Relaxed crystal structures

V5Co4Ge4 (P-43m), relaxed in r2SCAN:
{"group": "P-43m", "cell": {"a": 5.584}, "sites": [["V", "1a", 0, 0, 0], ["V", "4e", 0.256, 0.256, 0.256], ["Ge", "4e", 0.7429, 0.7429, 0.7429], ["Co", "1b", 0.5, 0.5, 0.5], ["Co", "3d", 0.5, 0, 0]]}

V6Co5Ge5 (I-4), relaxed in r2SCAN:
{"group": "I-4", "cell": {"a": 8.795, "c": 5.548}, "sites": [["V", "2a", 0, 0, 0], ["V", "8g", 0.2067, 0.1024, 0.2562], ["V", "2c", 0, 0.5, 0.25], ["Ge", "8g", 0.207, 0.1051, 0.7385], ["Ge", "2d", 0, 0.5, 0.75], ["Co", "2b", 0, 0, 0.5], ["Co", "8g", 0.2965, 0.9076, -0.0024]]}

MnCoGe (F-43m), relaxed in r2SCAN:
{"group": "F-43m", "cell": {"a": 5.543}, "sites": [["Mn", "4b", 0.5, 0.5, 0.5], ["Co", "4c", 0.25, 0.25, 0.25], ["Ge", "4a", 0, 0, 0]]}

V5Co4Ge4 (I-42m), relaxed in r2SCAN:
{"group": "I-42m", "cell": {"a": 5.57, "c": 11.199}, "sites": [["V", "2a", 0, 0, 0], ["V", "8i", 0.2564, 0.2564, 0.1284], ["Ge", "8i", 0.261, 0.261, 0.8717], ["Co", "4c", 0, 0.5, 0], ["Co", "4e", 0, 0, 0.2411]]}

V4Co4Ge5 (P-43m), relaxed in r2SCAN:
{"group": "P-43m", "cell": {"a": 5.633}, "sites": [["Ge", "1a", 0, 0, 0], ["V", "4e", 0.2533, 0.2533, 0.2533], ["Ge", "4e", 0.7367, 0.7367, 0.7367], ["Co", "1b", 0.5, 0.5, 0.5], ["Co", "3d", 0.5, 0, 0]]}
